Relaxed surfaces of CaPdBN (P4/nmm)

Miller indices refer to the conventional cell with roughly a = 3.7 Å, c = 7.5 Å. A slab's termination, or an adsorbate's site, needn't be the most stable one. Unless it was free, the lattice is the bulk crystal's, which may come from another functional.

A (001) slab (4 B, 4 Ca, 4 N and 4 Pd atoms), relaxed in RPBE:
16
Lattice="3.8376 0 0 0 3.8376 0 0 0 27.9886" pbc="T T F"
N 2.878 2.878 7.495
Ca 0.959 0.959 7.599
B 2.878 2.878 8.862
Pd 2.878 0.959 10.153
Pd 0.959 2.878 10.153
B 0.959 0.959 11.447
N 0.959 0.959 12.815
Ca 2.878 2.878 12.759
Ca 0.959 0.959 15.23
N 2.878 2.878 15.173
B 2.878 2.878 16.542
Pd 2.878 0.959 17.835
Pd 0.959 2.878 17.835
B 0.959 0.959 19.127
Ca 2.878 2.878 20.389
N 0.959 0.959 20.494

A (001) slab with H added as an adsorbate (16 B, 16 Ca, 1 H, 16 N and 16 Pd atoms), relaxed in RPBE with the first 32 atoms held:
65
Lattice="7.6753 0 0 0 7.6753 0 0 0 27.9886" pbc="T T F"
N 2.878 2.878 6.245
N 6.716 2.878 6.245
N 2.878 6.716 6.245
N 6.716 6.716 6.245
Ca 0.959 0.959 6.349
Ca 4.797 0.959 6.349
Ca 0.959 4.797 6.349
Ca 4.797 4.797 6.349
B 2.878 2.878 7.612
B 6.716 2.878 7.612
B 2.878 6.716 7.612
B 6.716 6.716 7.612
Pd 2.878 0.959 8.903
Pd 6.716 0.959 8.903
Pd 0.959 2.878 8.903
Pd 4.797 2.878 8.903
Pd 2.878 4.797 8.903
Pd 6.716 4.797 8.903
Pd 0.959 6.716 8.903
Pd 4.797 6.716 8.903
B 0.959 0.959 10.197
B 4.797 0.959 10.197
B 0.959 4.797 10.197
B 4.797 4.797 10.197
Ca 2.878 2.878 11.509
Ca 6.716 2.878 11.509
Ca 2.878 6.716 11.509
Ca 6.716 6.716 11.509
N 0.959 0.959 11.565
N 4.797 0.959 11.565
N 0.959 4.797 11.565
N 4.797 4.797 11.565
N 2.858 2.862 13.931
N 6.721 2.877 13.928
N 2.858 6.732 13.931
N 6.721 6.717 13.928
Ca 0.959 0.959 13.983
Ca 4.786 0.959 13.96
Ca 0.955 4.797 13.966
Ca 4.801 4.797 13.97
B 2.889 2.871 15.3
B 6.708 2.873 15.297
B 2.889 6.723 15.3
B 6.708 6.721 15.297
Pd 6.699 0.959 16.628
Pd 0.95 2.879 16.627
Pd 4.79 2.869 16.57
Pd 2.872 4.797 16.55
Pd 6.716 4.797 16.584
Pd 0.95 6.716 16.627
Pd 4.79 6.725 16.57
Pd 2.855 0.959 16.67
B 0.931 0.959 17.832
B 4.83 4.797 17.829
B 4.76 0.959 17.926
B 0.963 4.797 17.89
Ca 6.676 2.914 19.131
Ca 2.998 3.019 19.086
Ca 2.998 6.575 19.086
Ca 6.676 6.68 19.131
N 4.799 4.797 19.215
N 0.676 0.959 19.27
N 4.676 0.959 19.294
N 1.009 4.797 19.263
H 1.433 0.959 19.973

A (001) slab with H added as an adsorbate (16 B, 16 Ca, 1 H, 16 N and 16 Pd atoms), relaxed in RPBE with the first 32 atoms held:
65
Lattice="7.6753 0 0 0 7.6753 0 0 0 27.9886" pbc="T T F"
N 2.878 2.878 6.245
N 6.716 2.878 6.245
N 2.878 6.716 6.245
N 6.716 6.716 6.245
Ca 0.959 0.959 6.349
Ca 4.797 0.959 6.349
Ca 0.959 4.797 6.349
Ca 4.797 4.797 6.349
B 2.878 2.878 7.612
B 6.716 2.878 7.612
B 2.878 6.716 7.612
B 6.716 6.716 7.612
Pd 2.878 0.959 8.903
Pd 6.716 0.959 8.903
Pd 0.959 2.878 8.903
Pd 4.797 2.878 8.903
Pd 2.878 4.797 8.903
Pd 6.716 4.797 8.903
Pd 0.959 6.716 8.903
Pd 4.797 6.716 8.903
B 0.959 0.959 10.197
B 4.797 0.959 10.197
B 0.959 4.797 10.197
B 4.797 4.797 10.197
Ca 2.878 2.878 11.509
Ca 6.716 2.878 11.509
Ca 2.878 6.716 11.509
Ca 6.716 6.716 11.509
N 0.959 0.959 11.565
N 4.797 0.959 11.565
N 0.959 4.797 11.565
N 4.797 4.797 11.565
N 2.87 2.87 13.93
N 6.724 2.87 13.93
N 2.87 6.724 13.93
N 6.724 6.724 13.93
Ca 0.959 0.959 13.979
Ca 4.797 0.959 13.965
Ca 0.959 4.797 13.965
Ca 4.797 4.797 13.969
B 2.873 2.873 15.299
B 6.721 2.873 15.299
B 2.873 6.721 15.299
B 6.721 6.721 15.299
Pd 2.873 0.959 16.638
Pd 6.721 0.959 16.638
Pd 0.959 2.873 16.638
Pd 4.797 2.872 16.565
Pd 2.872 4.797 16.565
Pd 6.723 4.797 16.565
Pd 0.959 6.721 16.638
Pd 4.797 6.723 16.565
B 4.797 4.797 17.818
B 0.959 0.959 17.894
B 4.797 0.959 17.906
B 0.959 4.797 17.906
Ca 2.961 2.961 19.086
Ca 6.634 2.961 19.086
Ca 2.961 6.634 19.086
Ca 6.634 6.634 19.086
N 4.797 4.797 19.205
N 0.959 0.959 19.309
N 4.797 0.959 19.279
N 0.959 4.797 19.279
H 0.959 0.959 20.321

A (001) slab with CO added as an adsorbate (16 B, 1 C, 16 Ca, 16 N, 1 O and 16 Pd atoms), relaxed in RPBE with the first 32 atoms held:
66
Lattice="7.6753 0 0 0 7.6753 0 0 0 27.9886" pbc="T T F"
N 2.878 2.878 6.245
N 6.716 2.878 6.245
N 2.878 6.716 6.245
N 6.716 6.716 6.245
Ca 0.959 0.959 6.349
Ca 4.797 0.959 6.349
Ca 0.959 4.797 6.349
Ca 4.797 4.797 6.349
B 2.878 2.878 7.612
B 6.716 2.878 7.612
B 2.878 6.716 7.612
B 6.716 6.716 7.612
Pd 2.878 0.959 8.903
Pd 6.716 0.959 8.903
Pd 0.959 2.878 8.903
Pd 4.797 2.878 8.903
Pd 2.878 4.797 8.903
Pd 6.716 4.797 8.903
Pd 0.959 6.716 8.903
Pd 4.797 6.716 8.903
B 0.959 0.959 10.197
B 4.797 0.959 10.197
B 0.959 4.797 10.197
B 4.797 4.797 10.197
Ca 2.878 2.878 11.509
Ca 6.716 2.878 11.509
Ca 2.878 6.716 11.509
Ca 6.716 6.716 11.509
N 0.959 0.959 11.565
N 4.797 0.959 11.565
N 0.959 4.797 11.565
N 4.797 4.797 11.565
N 2.878 2.878 13.92
N 6.716 2.879 13.914
N 2.878 6.717 13.921
N 6.716 6.716 13.92
Ca 0.96 0.959 13.98
Ca 4.796 0.959 13.98
Ca 0.96 4.798 13.98
Ca 4.797 4.798 13.98
B 2.878 2.878 15.291
B 6.716 2.878 15.283
B 2.878 6.715 15.29
B 6.716 6.716 15.291
Pd 2.878 0.959 16.575
Pd 6.716 0.96 16.562
Pd 0.959 2.879 16.563
Pd 4.798 2.879 16.563
Pd 2.878 4.799 16.574
Pd 6.716 4.798 16.564
Pd 0.961 6.717 16.574
Pd 4.795 6.717 16.574
B 0.959 0.961 17.846
B 4.798 0.961 17.846
B 0.958 4.796 17.846
B 4.798 4.796 17.846
Ca 2.878 2.879 19.116
Ca 6.716 2.877 19.126
Ca 6.716 6.717 19.117
N 0.943 0.976 19.212
N 4.814 0.976 19.212
N 0.946 4.784 19.212
N 4.811 4.784 19.212
Ca 2.878 6.714 19.198
C 2.878 6.744 22.015
O 2.878 6.759 23.163

A (001) slab with CO added as an adsorbate (16 B, 1 C, 16 Ca, 16 N, 1 O and 16 Pd atoms), relaxed in RPBE with the first 32 atoms held:
66
Lattice="7.6753 0 0 0 7.6753 0 0 0 27.9886" pbc="T T F"
N 2.878 2.878 6.245
N 6.716 2.878 6.245
N 2.878 6.716 6.245
N 6.716 6.716 6.245
Ca 0.959 0.959 6.349
Ca 4.797 0.959 6.349
Ca 0.959 4.797 6.349
Ca 4.797 4.797 6.349
B 2.878 2.878 7.612
B 6.716 2.878 7.612
B 2.878 6.716 7.612
B 6.716 6.716 7.612
Pd 2.878 0.959 8.903
Pd 6.716 0.959 8.903
Pd 0.959 2.878 8.903
Pd 4.797 2.878 8.903
Pd 2.878 4.797 8.903
Pd 6.716 4.797 8.903
Pd 0.959 6.716 8.903
Pd 4.797 6.716 8.903
B 0.959 0.959 10.197
B 4.797 0.959 10.197
B 0.959 4.797 10.197
B 4.797 4.797 10.197
Ca 2.878 2.878 11.509
Ca 6.716 2.878 11.509
Ca 2.878 6.716 11.509
Ca 6.716 6.716 11.509
N 0.959 0.959 11.565
N 4.797 0.959 11.565
N 0.959 4.797 11.565
N 4.797 4.797 11.565
N 2.87 2.89 13.93
N 6.735 2.878 13.93
N 2.894 6.709 13.916
N 6.712 6.727 13.914
Ca 0.95 0.963 13.983
Ca 4.79 0.953 13.971
Ca 0.958 4.784 13.966
Ca 4.785 4.799 13.977
B 2.861 2.877 15.303
B 6.683 2.886 15.302
B 2.863 6.695 15.289
B 6.691 6.691 15.285
Pd 2.887 0.958 16.546
Pd 0.952 6.702 16.524
Pd 6.711 0.967 16.586
Pd 0.961 2.898 16.627
Pd 4.789 2.888 16.571
Pd 2.877 4.799 16.595
Pd 6.705 4.796 16.572
Pd 4.798 6.713 16.57
B 0.953 0.927 17.651
B 4.794 0.956 17.818
B 0.935 4.81 17.871
B 4.764 4.801 17.865
N 1.218 0.864 19.05
N 4.808 0.991 19.183
N 4.802 4.822 19.237
N 0.924 4.991 19.218
Ca 2.948 6.66 19.185
Ca 6.698 6.763 19.193
Ca 2.97 2.819 19.347
Ca 6.577 2.966 19.252
C 0.73 1.442 20.24
O 1.632 1.801 21.079

A (001) slab with CO added as an adsorbate (16 B, 1 C, 16 Ca, 16 N, 1 O and 16 Pd atoms), relaxed in RPBE with the first 32 atoms held:
66
Lattice="7.6753 0 0 0 7.6753 0 0 0 27.9886" pbc="T T F"
N 2.878 2.878 6.245
N 6.716 2.878 6.245
N 2.878 6.716 6.245
N 6.716 6.716 6.245
Ca 0.959 0.959 6.349
Ca 4.797 0.959 6.349
Ca 0.959 4.797 6.349
Ca 4.797 4.797 6.349
B 2.878 2.878 7.612
B 6.716 2.878 7.612
B 2.878 6.716 7.612
B 6.716 6.716 7.612
Pd 2.878 0.959 8.903
Pd 6.716 0.959 8.903
Pd 0.959 2.878 8.903
Pd 4.797 2.878 8.903
Pd 2.878 4.797 8.903
Pd 6.716 4.797 8.903
Pd 0.959 6.716 8.903
Pd 4.797 6.716 8.903
B 0.959 0.959 10.197
B 4.797 0.959 10.197
B 0.959 4.797 10.197
B 4.797 4.797 10.197
Ca 2.878 2.878 11.509
Ca 6.716 2.878 11.509
Ca 2.878 6.716 11.509
Ca 6.716 6.716 11.509
N 0.959 0.959 11.565
N 4.797 0.959 11.565
N 0.959 4.797 11.565
N 4.797 4.797 11.565
N 2.9 2.89 13.923
N 6.694 2.89 13.923
N 2.878 6.72 13.923
N 6.717 6.72 13.923
Ca 0.959 0.949 13.981
Ca 4.797 0.962 13.964
Ca 0.959 4.789 13.97
Ca 4.797 4.786 13.979
B 2.896 2.868 15.296
B 6.698 2.868 15.296
B 2.908 6.68 15.295
B 6.686 6.68 15.295
Pd 0.959 2.905 16.516
Pd 2.91 0.96 16.554
Pd 6.684 0.96 16.554
Pd 4.797 2.884 16.641
Pd 2.895 4.796 16.595
Pd 6.699 4.796 16.595
Pd 0.959 6.696 16.557
Pd 4.797 6.708 16.601
B 0.959 0.944 17.539
B 0.959 4.801 17.815
B 4.797 0.954 17.903
B 4.797 4.764 17.926
N 0.959 1.253 18.92
N 0.959 4.821 19.183
Ca 2.881 6.679 19.246
Ca 6.713 6.679 19.246
N 4.797 0.949 19.264
Ca 2.826 2.977 19.33
Ca 6.768 2.977 19.33
N 4.797 4.834 19.295
C 0.959 0.792 20.231
O 0.959 1.736 21.11
